Relaxed point defects in Y2Ti3O9 (Pnma)

Each is one defect in a periodic cell, named by the atoms that it adds and removes. Nearby atoms may have rearranged, and its site needn't be the most stable one. Unless it was free, the lattice is the bulk crystal's, which may come from another functional.

One O vacancy (O71Ti24Y16, charge +2), loosely relaxed in r2SCAN:
111
Lattice="0 7.6131 -5.2654 0 7.6131 5.2654 16.3777 0 0" pbc="T T T"
O 7.125 7.859 -4.243
O 12.449 7.865 -4.101
O 3.793 8.024 -3.998
O 9.757 8.12 -3.726
O 15.467 7.875 -3.634
O 13.88 5.726 -3.166
O 8.317 5.707 -3.065
O 2.792 5.744 -2.942
Ti 2.711 3.937 -2.662
Ti 13.669 7.657 -2.672
Y 11.257 9.498 -2.722
Ti 8.223 3.812 -2.624
Y 16.142 5.716 -2.566
Ti 8.153 7.633 -2.634
Ti 2.728 11.421 -2.59
Ti 8.223 11.423 -2.605
Y 5.195 5.602 -2.486
Ti 2.839 7.622 -2.451
Y 0.152 9.589 -2.543
O 13.681 9.518 -2.323
O 8.054 9.528 -2.146
O 2.489 9.493 -1.978
O 1 7.447 -1.775
O 0.99 11.654 -1.654
O 1.051 3.994 -1.637
O 6.654 4.271 -1.491
O 6.645 7.085 -1.511
O 12.164 7.38 -1.473
O 12.143 11.661 -1.45
O 6.607 11.96 -1.511
O 12.163 4.04 -1.445
O 3.958 4.016 -1.183
O 4.057 7.297 -1.202
O 3.945 11.666 -1.178
O 14.834 4.272 -1.084
O 14.836 7.096 -1.112
O 14.815 11.948 -1.103
O 9.217 4.029 -0.962
O 9.212 7.39 -0.967
O 9.183 11.666 -0.943
O 16.334 1.83 -0.469
O 10.714 1.898 -0.535
O 10.71 9.524 -0.55
O 16.215 9.526 -0.366
O 5.423 1.897 -0.3
O 5.422 9.52 -0.314
Y 13.31 5.694 -0.152
Y 3.102 2.094 -0.101
Ti 10.884 7.551 -0.054
Ti 10.921 3.841 -0.019
Ti 16.374 3.801 -0.002
Y 7.968 5.709 -0.036
Ti 0.002 7.632 -0.011
Ti 5.486 11.381 0.012
Ti 0.011 11.502 0.006
Ti 10.885 11.454 -0.022
Y 7.887 13.344 -0.019
Y 13.252 13.255 -0.048
Ti 10.91 15.175 -0.022
Y 8.442 1.895 0.06
Ti 5.534 3.757 0.081
Ti 5.545 7.683 0.081
Y 8.453 9.528 0.072
Y 3.099 9.548 0.203
O 10.992 5.711 0.315
O 10.968 13.319 0.319
O 0.2 5.673 0.402
O 5.698 5.695 0.545
O 0.174 13.379 0.468
O 5.601 13.376 0.594
O 7.189 3.563 1.016
O 7.198 7.85 1
O 7.168 11.215 1.003
O 1.56 3.112 1.149
O 12.429 7.906 1.142
O 1.574 8.079 1.058
O 1.578 10.969 1.077
O 12.419 3.512 1.193
O 12.443 11.186 1.179
O 4.239 7.819 1.421
O 4.236 3.57 1.459
O 9.776 10.907 1.549
O 4.257 11.187 1.456
O 9.764 3.305 1.563
O 15.37 3.601 1.633
O 15.389 7.788 1.649
O 9.781 8.108 1.55
O 15.39 11.232 1.661
O 13.84 5.707 2.032
O 8.324 5.717 2.201
O 2.729 5.663 2.287
Ti 13.59 7.628 2.521
Y 0.278 9.521 2.524
Ti 13.633 3.765 2.605
Y 16.123 5.686 2.613
Ti 2.682 7.513 2.641
Y 11.257 9.525 2.563
Ti 13.681 11.33 2.601
Y 5.111 5.697 2.7
Ti 8.243 7.615 2.653
O 13.633 9.497 2.929
O 2.545 9.49 3.036
O 8.084 9.509 3.089
O 1.002 7.358 3.638
O 6.581 7.128 3.76
O 12.121 7.364 3.78
O 3.957 7.322 4.02
O 14.72 7.06 4.16
O 9.182 7.378 4.314
Ti 16.126 7.589 5.131
Ti 5.42 7.652 5.222

One Y vacancy (O72Ti24Y15, charge -3), loosely relaxed in r2SCAN:
111
Lattice="0 7.6131 -5.2654 0 7.6131 5.2654 16.3777 0 0" pbc="T T T"
O 7.183 7.814 -4.293
O 12.409 7.889 -4.074
O 1.515 8.063 -4.127
O 4.363 7.749 -3.71
O 9.755 8.132 -3.74
O 15.339 7.876 -3.612
O 13.852 5.712 -3.196
O 8.35 5.707 -3.109
O 2.745 5.721 -2.942
Ti 2.742 7.614 -2.733
Ti 8.17 7.605 -2.652
Ti 13.664 7.665 -2.651
Y 0.291 9.514 -2.656
Y 11.242 9.514 -2.73
Ti 13.661 11.364 -2.651
Y 5.107 5.734 -2.584
Y 16.129 5.713 -2.572
Ti 2.758 3.822 -2.515
O 13.567 9.515 -2.269
O 8.053 9.514 -2.177
O 2.523 9.509 -2.058
O 1.011 4.016 -1.657
O 6.632 4.316 -1.567
O 6.621 7.111 -1.563
O 0.998 7.385 -1.637
O 0.999 11.644 -1.636
O 6.62 11.922 -1.564
O 12.138 4.076 -1.443
O 12.136 7.328 -1.445
O 12.136 11.702 -1.443
O 4.008 4.191 -1.197
O 3.938 7.366 -1.157
O 3.939 11.66 -1.157
O 14.794 4.323 -1.108
O 14.79 7.099 -1.106
O 14.79 11.929 -1.106
O 9.202 4.047 -0.982
O 9.208 7.366 -0.985
O 9.206 11.664 -0.984
O 10.697 1.902 -0.569
O 10.719 9.515 -0.562
O 16.198 1.902 -0.472
O 16.222 9.515 -0.451
O 5.606 1.9 -0.365
O 5.394 9.515 -0.298
Y 7.885 5.701 -0.067
Y 13.326 5.704 -0.098
Y 7.885 13.328 -0.065
Y 13.326 13.328 -0.097
Ti 0.065 0.038 0.026
Ti 5.376 0.116 0.015
Y 8.397 1.902 0.037
Ti 5.374 3.684 0.014
Ti 0.06 3.768 0.026
Ti 10.893 3.853 -0.036
Ti 0.05 7.604 -0.003
Ti 5.411 7.637 -0.004
Ti 10.902 7.551 -0.017
Y 8.456 9.515 0.047
Ti 0.045 11.428 -0.002
Ti 5.411 11.393 -0.007
Ti 10.901 11.478 -0.016
Y 3.053 9.517 0.133
O 10.976 5.703 0.352
O 10.975 13.326 0.352
O 0.102 5.701 0.462
O 5.678 5.726 0.517
O 0.102 13.328 0.461
O 5.678 13.305 0.519
O 7.183 3.604 0.971
O 7.192 7.845 0.963
O 7.193 11.186 0.962
O 1.511 3.354 1.141
O 1.558 8.091 1.072
O 1.557 10.94 1.074
O 12.408 3.526 1.193
O 12.425 7.878 1.189
O 12.424 11.151 1.19
O 9.754 3.283 1.527
O 4.244 7.838 1.478
O 9.771 8.127 1.526
O 9.771 10.901 1.527
O 4.242 11.191 1.475
O 4.365 3.666 1.553
O 15.338 3.541 1.655
O 15.362 7.863 1.668
O 15.361 11.168 1.668
O 13.853 5.705 2.068
O 8.349 5.709 2.155
O 2.745 5.691 2.32
Ti 2.737 3.826 2.528
Y 11.254 9.514 2.527
Ti 8.169 3.812 2.612
Ti 8.143 7.605 2.618
Ti 13.688 7.664 2.617
Y 0.311 9.517 2.583
Ti 8.143 11.425 2.618
Ti 13.685 11.365 2.617
Y 5.103 5.682 2.679
Y 16.129 5.707 2.693
Ti 2.764 7.626 2.761
O 2.593 9.512 3.007
O 13.579 9.514 2.984
O 8.059 9.514 3.077
O 1.012 7.399 3.607
O 6.63 7.101 3.698
O 12.138 7.34 3.822
O 4.009 7.221 4.072
O 14.796 7.092 4.157
O 9.203 7.369 4.281
Ti 10.894 7.562 5.229

One Y vacancy (O72Ti24Y15, charge -2, atomic moments summing to 0.8 μB), loosely relaxed in r2SCAN:
111
Lattice="0 7.6131 -5.2654 0 7.6131 5.2654 16.3777 0 0" pbc="T T T"
O 7.178 7.811 -4.288
O 12.406 7.886 -4.071
O 1.51 8.069 -4.141
O 4.366 7.738 -3.704
O 9.75 8.132 -3.731
O 15.341 7.87 -3.618
O 13.853 5.711 -3.193
O 8.342 5.706 -3.1
O 2.741 5.729 -2.929
Ti 2.712 7.626 -2.787
Ti 8.181 7.609 -2.651
Y 11.243 9.514 -2.726
Ti 8.158 3.811 -2.635
Y 5.099 5.736 -2.591
Y 16.131 5.719 -2.578
Ti 13.658 7.662 -2.643
Y 0.263 9.514 -2.649
Ti 13.655 11.368 -2.643
Ti 2.734 3.826 -2.504
O 13.574 9.515 -2.275
O 8.044 9.515 -2.171
O 2.52 9.514 -2.082
O 1.008 4.012 -1.66
O 6.627 4.316 -1.56
O 6.612 7.11 -1.552
O 1.005 7.39 -1.641
O 1.008 11.64 -1.639
O 6.609 11.92 -1.554
O 12.14 4.073 -1.443
O 12.138 7.332 -1.443
O 12.138 11.698 -1.442
O 4.015 4.18 -1.196
O 3.949 7.411 -1.152
O 3.955 11.603 -1.156
O 14.795 4.324 -1.105
O 14.795 7.098 -1.107
O 14.796 11.93 -1.106
O 9.2 4.041 -0.977
O 9.202 7.373 -0.982
O 9.199 11.656 -0.98
O 10.697 1.903 -0.559
O 10.721 9.516 -0.557
O 16.177 1.902 -0.485
O 5.607 1.903 -0.361
O 16.233 9.516 -0.439
O 5.39 9.516 -0.26
Y 7.904 5.7 -0.059
Y 13.326 5.709 -0.093
Y 7.906 13.333 -0.062
Y 13.326 13.323 -0.093
Ti 0.021 0.039 0.012
Ti 5.394 0.119 0.007
Y 8.4 1.901 0.043
Ti 5.396 3.686 0.002
Ti 0.013 3.765 0.012
Ti 10.903 3.851 -0.035
Ti 0.055 7.598 -0.006
Ti 5.442 7.621 -0.007
Ti 10.9 7.551 -0.012
Ti 0.049 11.433 -0.006
Ti 5.465 11.4 0.002
Ti 10.899 11.478 -0.011
Y 3.047 9.507 0.113
Y 8.467 9.513 0.052
O 10.972 5.704 0.348
O 10.971 13.326 0.347
O 0.105 5.697 0.455
O 5.68 5.725 0.511
O 0.107 13.331 0.454
O 5.679 13.301 0.511
O 7.179 3.605 0.977
O 7.189 7.848 0.968
O 7.195 11.181 0.969
O 1.506 3.349 1.123
O 1.567 8.085 1.077
O 1.571 10.944 1.076
O 12.405 3.53 1.196
O 12.424 7.875 1.187
O 12.423 11.154 1.188
O 9.75 3.284 1.535
O 4.234 7.796 1.471
O 9.772 8.125 1.532
O 9.772 10.903 1.534
O 4.228 11.237 1.459
O 15.34 3.547 1.65
O 4.365 3.682 1.566
O 15.366 7.852 1.668
O 15.366 11.179 1.668
O 13.854 5.705 2.074
O 8.34 5.71 2.168
O 2.747 5.683 2.345
Ti 2.7 3.804 2.47
Y 11.254 9.515 2.537
Ti 8.182 3.808 2.613
Ti 8.151 7.609 2.625
Ti 13.688 7.666 2.608
Y 0.303 9.515 2.566
Ti 13.684 11.363 2.607
Y 5.1 5.693 2.67
Y 16.133 5.703 2.687
Ti 2.749 7.62 2.773
O 2.618 9.517 2.989
O 13.58 9.514 2.978
O 8.056 9.515 3.08
O 1.012 7.406 3.605
O 6.627 7.103 3.708
O 12.14 7.345 3.822
O 4.014 7.23 4.077
O 14.798 7.091 4.161
O 9.201 7.378 4.285
Ti 10.902 7.565 5.229

One Ti vacancy (O72Ti23Y16, charge -4), loosely relaxed in r2SCAN:
111
Lattice="0 7.6131 -5.2654 0 7.6131 5.2654 16.3777 0 0" pbc="T T T"
O 7.193 7.838 -4.301
O 1.547 8.123 -4.215
O 12.426 7.908 -4.082
O 4.221 7.817 -3.875
O 9.78 8.132 -3.73
O 15.362 7.92 -3.585
O 13.831 5.74 -3.198
O 8.388 5.717 -3.102
O 2.783 5.662 -2.937
Ti 8.141 7.609 -2.652
Ti 13.686 7.7 -2.651
Y 11.254 9.529 -2.723
Y 0.417 9.621 -2.67
Ti 2.775 3.796 -2.552
Ti 8.21 3.811 -2.63
Y 16.082 5.723 -2.584
Ti 2.739 7.549 -2.622
Ti 8.169 11.439 -2.616
Ti 13.701 11.383 -2.643
Y 5.117 5.699 -2.535
O 13.543 9.536 -2.262
O 8.067 9.516 -2.171
O 2.563 9.353 -2.145
O 0.955 4.068 -1.68
O 0.986 7.342 -1.657
O 6.659 4.34 -1.567
O 6.644 7.093 -1.554
O 0.926 11.623 -1.585
O 6.627 11.913 -1.552
O 12.11 4.082 -1.457
O 12.115 11.714 -1.454
O 12.131 7.349 -1.447
O 4.009 7.291 -1.205
O 3.975 4.105 -1.113
O 14.734 4.351 -1.116
O 14.772 7.127 -1.097
O 14.751 11.941 -1.084
O 9.219 4.054 -0.963
O 9.21 7.372 -0.977
O 4 11.606 -0.959
O 9.206 11.658 -0.972
O 10.724 1.902 -0.559
O 10.717 9.524 -0.557
O 16.086 1.899 -0.508
O 16.215 9.517 -0.467
O 5.425 1.849 -0.407
O 5.498 9.495 -0.319
Y 13.31 5.728 -0.097
Y 3.071 9.666 -0.073
Y 13.318 13.327 -0.087
Ti 16.359 0.087 -0.01
Ti 5.508 3.721 0.025
Ti 0.036 3.828 -0.006
Ti 10.926 3.861 -0.016
Y 7.907 5.724 -0.039
Ti 10.894 7.557 -0.021
Ti 0.024 7.662 -0.023
Ti 0.063 11.469 -0.025
Ti 10.931 11.467 -0.017
Y 7.919 13.322 -0.043
Ti 10.915 15.169 -0.015
Y 8.483 1.886 0.065
Ti 5.412 7.654 0.093
Y 8.454 9.505 0.058
Ti 5.464 11.36 0.057
Y 3.103 2.036 0.32
O 10.979 5.715 0.358
O 10.974 13.325 0.365
O 0.07 5.734 0.455
O 0.092 13.345 0.479
O 5.661 5.706 0.585
O 5.71 13.309 0.582
O 7.24 3.571 0.945
O 1.452 3.287 0.96
O 7.201 7.829 0.976
O 7.26 11.195 0.989
O 1.544 8.218 1.063
O 1.597 10.922 1.119
O 12.43 3.55 1.187
O 12.431 7.877 1.185
O 12.426 11.153 1.174
O 4.436 3.46 1.443
O 4.172 8.032 1.384
O 9.781 3.283 1.541
O 9.775 8.131 1.531
O 9.794 10.894 1.552
O 4.313 11.124 1.587
O 15.343 3.561 1.67
O 15.358 7.884 1.661
O 15.332 11.175 1.68
O 13.873 5.721 2.067
O 8.403 5.699 2.163
O 2.601 5.864 2.179
Y 11.268 9.496 2.542
Ti 2.688 7.551 2.599
Ti 8.134 7.582 2.646
Ti 13.7 7.651 2.604
Y 0.288 9.551 2.586
Ti 13.688 11.358 2.621
Y 4.684 5.271 2.684
Y 16.242 5.684 2.682
O 13.559 9.514 2.987
O 8.064 9.51 3.109
O 2.501 9.575 3.347
O 0.965 7.441 3.604
O 6.644 7.052 3.7
O 12.138 7.332 3.822
O 3.991 7.211 3.996
O 14.784 7.087 4.164
O 9.217 7.365 4.286
Ti 5.414 7.606 5.152

One Ti vacancy (O72Ti23Y16, charge -3, atomic moments summing to 0.8 μB), loosely relaxed in r2SCAN:
111
Lattice="0 7.6131 -5.2654 0 7.6131 5.2654 16.3777 0 0" pbc="T T T"
O 7.2 7.839 -4.295
O 1.555 8.137 -4.204
O 12.431 7.903 -4.085
O 4.231 7.815 -3.864
O 9.778 8.131 -3.731
O 15.369 7.923 -3.577
O 13.833 5.744 -3.195
O 8.389 5.707 -3.102
O 2.769 5.671 -2.947
Ti 13.684 7.704 -2.655
Y 11.262 9.507 -2.713
Y 0.426 9.632 -2.669
Ti 8.254 3.834 -2.613
Y 5.116 5.7 -2.563
Y 16.074 5.743 -2.585
Ti 2.743 7.57 -2.631
Ti 8.128 7.627 -2.642
Ti 13.7 11.386 -2.629
Ti 2.664 3.846 -2.539
O 13.544 9.539 -2.261
O 8.061 9.51 -2.162
O 2.586 9.361 -2.127
O 0.943 4.081 -1.679
O 0.998 7.355 -1.651
O 6.659 4.348 -1.563
O 6.638 7.084 -1.551
O 0.922 11.626 -1.58
O 6.585 11.898 -1.567
O 12.11 4.085 -1.46
O 12.11 11.713 -1.455
O 12.13 7.357 -1.449
O 4.01 4.064 -1.205
O 4.004 7.285 -1.193
O 14.731 4.35 -1.118
O 14.777 7.13 -1.099
O 14.75 11.939 -1.08
O 9.213 4.049 -0.952
O 9.212 7.37 -0.972
O 9.184 11.649 -0.959
O 3.942 11.622 -0.827
O 10.724 1.907 -0.557
O 16.081 1.9 -0.511
O 10.724 9.526 -0.547
O 16.219 9.516 -0.465
O 5.442 1.843 -0.397
O 5.499 9.486 -0.34
Y 13.32 5.741 -0.09
Y 13.315 13.336 -0.083
Ti 16.345 0.107 -0.009
Ti 5.545 3.669 -0.003
Ti 0.012 3.842 0.023
Ti 10.96 3.843 -0.029
Y 7.909 5.724 -0.038
Ti 10.894 7.537 -0.019
Ti 0.008 7.683 -0.03
Y 3.073 9.625 -0.036
Ti 5.617 11.296 -0.041
Ti 0.057 11.493 -0.02
Ti 10.944 11.458 -0.016
Y 7.943 13.343 -0.043
Ti 10.911 15.165 -0.01
Y 8.485 1.882 0.056
Ti 5.403 7.595 0.102
Y 8.484 9.49 0.064
Y 3.103 2.022 0.279
O 10.984 5.705 0.356
O 10.963 13.324 0.357
O 0.066 5.725 0.451
O 0.101 13.343 0.481
O 5.651 5.72 0.605
O 5.73 13.315 0.562
O 1.456 3.284 0.942
O 7.233 3.568 0.953
O 7.199 7.831 0.976
O 7.242 11.177 1.001
O 1.546 8.207 1.071
O 1.591 10.918 1.126
O 12.421 3.541 1.188
O 12.437 7.869 1.187
O 12.419 11.156 1.175
O 4.403 3.497 1.407
O 4.18 8.025 1.399
O 9.774 8.12 1.533
O 4.269 11.196 1.481
O 9.774 3.281 1.564
O 9.788 10.893 1.562
O 15.346 3.56 1.676
O 15.36 7.874 1.662
O 15.332 11.179 1.681
O 13.87 5.715 2.073
O 8.398 5.688 2.174
O 2.59 5.869 2.203
Y 11.271 9.483 2.539
Ti 8.251 3.828 2.621
Ti 2.672 7.566 2.613
Ti 8.123 7.607 2.647
Ti 13.695 7.643 2.605
Y 0.267 9.541 2.579
Ti 13.697 11.356 2.618
Y 4.669 5.287 2.675
Y 16.243 5.699 2.681
O 13.566 9.514 2.98
O 8.057 9.507 3.105
O 2.495 9.586 3.321
O 0.965 7.449 3.614
O 6.638 7.049 3.694
O 12.14 7.341 3.823
O 3.982 7.224 4.011
O 14.789 7.088 4.172
O 9.214 7.377 4.286
Ti 5.411 7.558 5.16

One interstitial O atom (O73Ti24Y16, charge -2), loosely relaxed in r2SCAN:
113
Lattice="0 7.6131 -5.2654 0 7.6131 5.2654 16.3777 0 0" pbc="T T T"
O 7.169 7.814 -4.237
O 1.539 8.122 -4.239
O 12.406 7.904 -4.08
O 4.24 7.876 -3.817
O 15.325 7.841 -3.655
O 9.763 8.12 -3.699
O 13.806 5.709 -3.215
O 8.31 5.708 -3.102
O 2.888 5.71 -2.857
Y 5.24 5.7 -2.703
Ti 13.645 7.665 -2.686
Y 0.208 9.522 -2.735
Y 11.241 9.512 -2.707
Ti 2.732 3.826 -2.623
Ti 8.194 3.823 -2.577
Y 16.064 5.713 -2.61
Ti 2.733 7.593 -2.624
Ti 8.186 7.607 -2.574
Ti 13.648 11.365 -2.646
O 13.603 9.516 -2.292
O 2.379 9.569 -2.157
O 8.069 9.496 -2.146
O 0.965 4.047 -1.717
O 0.965 7.373 -1.716
O 0.94 11.676 -1.705
O 6.644 4.339 -1.488
O 6.642 7.077 -1.49
O 6.636 11.858 -1.524
O 12.13 4.067 -1.447
O 12.13 7.351 -1.448
O 12.112 11.672 -1.448
O 3.835 3.641 -1.207
O 3.829 7.778 -1.203
O 3.903 11.533 -1.169
O 14.775 4.324 -1.136
O 14.774 7.092 -1.135
O 14.765 11.941 -1.127
O 9.216 4.053 -0.959
O 9.218 7.366 -0.962
O 9.188 11.636 -0.915
O 4.581 5.709 -0.606
O 10.7 1.911 -0.54
O 16.187 1.902 -0.505
O 10.701 9.51 -0.54
O 16.188 9.514 -0.504
O 5.512 1.976 -0.239
O 5.513 9.442 -0.239
Y 13.317 5.71 -0.117
Ti 0.004 7.629 -0.052
Y 7.888 13.323 -0.059
Y 13.286 13.324 -0.117
Ti 5.518 0.212 0.035
Y 3.102 1.903 0.011
Ti 0.008 3.808 -0.046
Ti 10.929 3.839 -0.001
Ti 10.928 7.577 -0.002
Y 3.103 9.515 0.014
Ti 5.52 11.206 0.031
Ti 0.027 11.428 -0.034
Ti 10.868 11.469 -0.012
Ti 10.865 15.174 -0.012
Y 8.415 1.915 0.084
Ti 5.371 4.09 0.074
Y 8.035 5.711 0.078
Ti 5.367 7.328 0.073
Y 8.416 9.508 0.084
O 10.966 5.709 0.348
O 5.601 13.323 0.343
O 0.111 5.707 0.417
O 0.128 13.32 0.443
O 10.982 13.323 0.352
O 1.529 3.311 1.024
O 7.225 3.597 1.01
O 7.223 7.824 1.008
O 1.527 8.108 1.024
O 1.539 10.911 1.026
O 7.169 11.218 1.031
O 5.997 5.71 1.125
O 12.41 3.514 1.184
O 12.411 7.905 1.184
O 12.404 11.128 1.188
O 4.173 3.557 1.443
O 4.173 7.861 1.445
O 4.244 11.158 1.447
O 9.77 3.281 1.554
O 15.319 3.583 1.611
O 15.319 7.836 1.61
O 9.771 8.135 1.551
O 9.762 10.911 1.569
O 15.324 11.191 1.61
O 13.799 5.709 2.059
O 8.476 5.708 2.295
O 2.781 5.71 2.388
Y 0.206 9.512 2.532
Ti 2.698 3.83 2.622
Ti 8.171 3.809 2.628
Y 16.062 5.713 2.634
Ti 2.695 7.59 2.622
Ti 8.166 7.624 2.63
Ti 13.649 7.663 2.62
Y 11.241 9.519 2.56
Ti 13.645 11.364 2.581
O 13.604 9.514 2.972
Y 5.041 5.71 3.089
O 2.378 9.464 3.106
O 8.069 9.533 3.118
O 0.94 7.358 3.56
O 6.635 7.177 3.741
O 12.113 7.361 3.816
O 14.765 7.088 4.141
O 3.901 7.501 4.096
O 9.189 7.396 4.347
Ti 0.024 7.623 5.227

One interstitial O atom (O73Ti24Y16, charge -1, atomic moments summing to 0.9 μB), loosely relaxed in r2SCAN:
113
Lattice="0 7.6131 -5.2654 0 7.6131 5.2654 16.3777 0 0" pbc="T T T"
O 7.165 7.825 -4.245
O 1.544 8.124 -4.232
O 12.399 7.898 -4.079
O 4.227 7.89 -3.828
O 15.329 7.841 -3.653
O 9.748 8.117 -3.702
O 13.811 5.71 -3.209
O 8.304 5.707 -3.076
O 2.884 5.71 -2.852
Ti 13.645 7.665 -2.683
Y 0.214 9.521 -2.734
Y 11.239 9.512 -2.708
Ti 13.655 11.365 -2.651
Ti 2.724 3.823 -2.632
Ti 8.196 3.812 -2.595
Y 5.198 5.703 -2.622
Y 16.069 5.712 -2.612
Ti 2.724 7.596 -2.633
Ti 8.188 7.62 -2.591
O 13.599 9.517 -2.299
O 8.048 9.502 -2.153
O 2.402 9.561 -2.149
O 0.975 4.044 -1.712
O 0.974 7.375 -1.712
O 0.954 11.672 -1.705
O 6.618 4.343 -1.479
O 6.617 7.074 -1.482
O 6.62 11.891 -1.52
O 12.13 4.067 -1.447
O 12.13 7.351 -1.447
O 12.115 11.677 -1.449
O 3.878 3.707 -1.228
O 3.874 7.714 -1.225
O 3.906 11.57 -1.173
O 14.78 4.32 -1.132
O 14.781 7.095 -1.131
O 14.772 11.937 -1.127
O 9.205 4.029 -0.964
O 9.207 7.39 -0.967
O 9.183 11.646 -0.934
O 10.704 1.903 -0.539
O 16.2 1.9 -0.503
O 10.704 9.518 -0.539
O 16.2 9.513 -0.503
O 5.488 1.947 -0.266
O 4.587 5.71 -0.31
O 5.488 9.471 -0.267
Y 13.315 5.709 -0.116
Y 13.296 13.324 -0.113
Ti 5.499 0.161 0.047
Y 3.089 1.906 0.008
Ti 0.009 3.811 -0.044
Ti 10.929 3.837 -0.007
Y 8.045 5.711 0.008
Ti 0.003 7.63 -0.05
Ti 10.927 7.58 -0.007
Y 3.087 9.513 0.009
Ti 5.501 11.257 0.043
Ti 0.022 11.43 -0.032
Ti 10.881 11.473 -0.022
Y 7.894 13.323 -0.039
Ti 10.878 15.17 -0.022
Y 8.434 1.902 0.07
Ti 5.43 3.925 0.084
Ti 5.427 7.492 0.084
Y 8.434 9.52 0.069
O 10.94 5.709 0.331
O 0.115 5.706 0.415
O 0.129 13.319 0.439
O 5.611 13.323 0.432
O 10.974 13.322 0.35
O 1.545 3.31 1.03
O 7.201 3.55 1.007
O 6.003 5.709 1.022
O 7.2 7.869 1.006
O 1.543 8.108 1.031
O 1.546 10.91 1.033
O 7.165 11.207 1.021
O 12.402 3.523 1.187
O 12.403 7.896 1.186
O 12.397 11.134 1.188
O 4.229 11.144 1.437
O 4.201 3.532 1.454
O 4.202 7.887 1.453
O 9.755 3.285 1.554
O 15.326 3.581 1.612
O 15.327 7.838 1.613
O 9.755 8.132 1.551
O 9.747 10.913 1.566
O 15.329 11.191 1.611
O 13.803 5.71 2.059
O 8.414 5.708 2.241
O 2.78 5.71 2.35
Y 0.213 9.514 2.531
Ti 2.694 3.838 2.622
Ti 8.172 3.814 2.632
Y 16.067 5.712 2.635
Ti 2.691 7.58 2.621
Ti 8.167 7.622 2.635
Ti 13.653 7.664 2.614
Y 11.24 9.518 2.558
Ti 13.647 11.365 2.583
Y 5.03 5.709 3.026
O 13.599 9.514 2.966
O 2.403 9.473 3.115
O 8.049 9.526 3.113
O 0.954 7.362 3.562
O 6.619 7.143 3.746
O 12.116 7.355 3.817
O 14.772 7.093 4.14
O 3.905 7.463 4.092
O 9.183 7.386 4.328
Ti 0.016 7.626 5.229

One interstitial Y atom (O72Ti24Y17, charge +3), loosely relaxed in r2SCAN:
113
Lattice="0 7.6131 -5.2654 0 7.6131 5.2654 16.3777 0 0" pbc="T T T"
Ti 5.466 7.653 -5.213
O 7.234 7.839 -4.27
O 12.473 7.865 -4.068
O 1.606 8.11 -4.135
O 4.273 7.853 -3.786
O 15.395 7.845 -3.579
O 9.859 8.001 -3.649
O 8.453 5.707 -3.093
O 13.845 5.704 -3.147
O 2.798 5.702 -2.918
Ti 13.734 7.681 -2.654
Y 0.314 9.52 -2.65
Y 11.295 9.472 -2.679
Ti 2.746 3.852 -2.565
Ti 2.743 7.558 -2.568
Ti 8.107 7.666 -2.588
Ti 8.182 11.443 -2.594
Ti 13.745 11.354 -2.598
Ti 2.744 11.466 -2.58
Y 5.119 5.706 -2.524
Y 10.654 5.699 -2.502
Y 16.146 5.709 -2.541
O 13.588 9.504 -2.231
O 2.568 9.511 -2.058
O 8.11 9.499 -2.129
O 1.04 4.025 -1.626
O 1.039 7.38 -1.623
O 1.049 11.646 -1.623
O 12.09 4.164 -1.501
O 6.656 4.321 -1.525
O 6.658 7.087 -1.524
O 12.088 7.24 -1.503
O 6.672 11.922 -1.537
O 12.169 11.713 -1.442
O 3.997 4.058 -1.151
O 3.999 7.35 -1.152
O 4.002 11.68 -1.158
O 9.332 4.171 -1.052
O 14.824 4.285 -1.077
O 14.824 7.113 -1.072
O 9.336 7.235 -1.05
O 14.844 11.906 -1.076
O 9.26 11.646 -0.959
O 10.763 1.901 -0.505
O 10.764 9.505 -0.5
O 16.283 1.883 -0.425
O 16.281 9.505 -0.423
O 5.453 1.895 -0.288
O 5.455 9.513 -0.286
Ti 10.974 11.426 -0.061
Y 13.385 13.314 -0.071
Ti 0.055 0.041 0.016
Ti 0.045 3.834 0.034
Y 7.941 5.703 -0.012
Y 13.405 5.702 -0.039
Ti 0.022 7.665 0.01
Ti 0.078 11.46 0.042
Y 7.964 13.316 -0.025
Y 3.089 1.896 0.116
Y 8.497 1.872 0.093
Ti 5.477 3.745 0.073
Ti 10.978 3.824 0.133
Ti 10.976 7.578 0.131
Ti 5.479 7.664 0.073
Y 3.09 9.505 0.116
Y 8.497 9.531 0.098
Ti 5.466 11.37 0.057
O 11.035 5.702 0.367
O 0.123 5.69 0.473
O 0.146 13.306 0.495
O 11.03 13.317 0.498
O 5.702 5.702 0.578
O 5.721 13.316 0.574
O 7.254 3.576 0.983
O 7.253 7.83 0.985
O 7.237 11.184 0.993
O 1.608 3.298 1.126
O 1.604 8.105 1.131
O 1.61 10.907 1.123
O 12.484 3.518 1.189
O 12.488 7.884 1.185
O 12.472 11.157 1.198
O 9.804 3.255 1.543
O 4.278 3.542 1.486
O 4.278 7.865 1.485
O 9.807 8.15 1.545
O 4.275 11.168 1.481
O 9.857 11.021 1.617
O 15.39 3.55 1.682
O 15.394 7.85 1.689
O 15.393 11.173 1.681
O 13.883 5.702 2.136
O 8.406 5.704 2.204
O 2.8 5.702 2.333
Y 0.314 9.517 2.614
Y 11.295 9.553 2.583
Ti 13.74 11.339 2.614
Y 5.133 5.705 2.744
Y 16.162 5.709 2.702
Ti 2.74 7.557 2.682
Ti 8.187 7.562 2.668
Ti 13.738 7.665 2.662
Ti 8.105 11.346 2.682
O 13.588 9.512 3.03
O 8.107 9.522 3.133
O 2.568 9.507 3.207
O 1.048 7.372 3.645
O 6.674 7.098 3.73
O 12.17 7.304 3.824
O 4.002 7.339 4.107
O 14.844 7.106 4.193
O 9.262 7.373 4.306
Ti 10.975 7.592 5.204
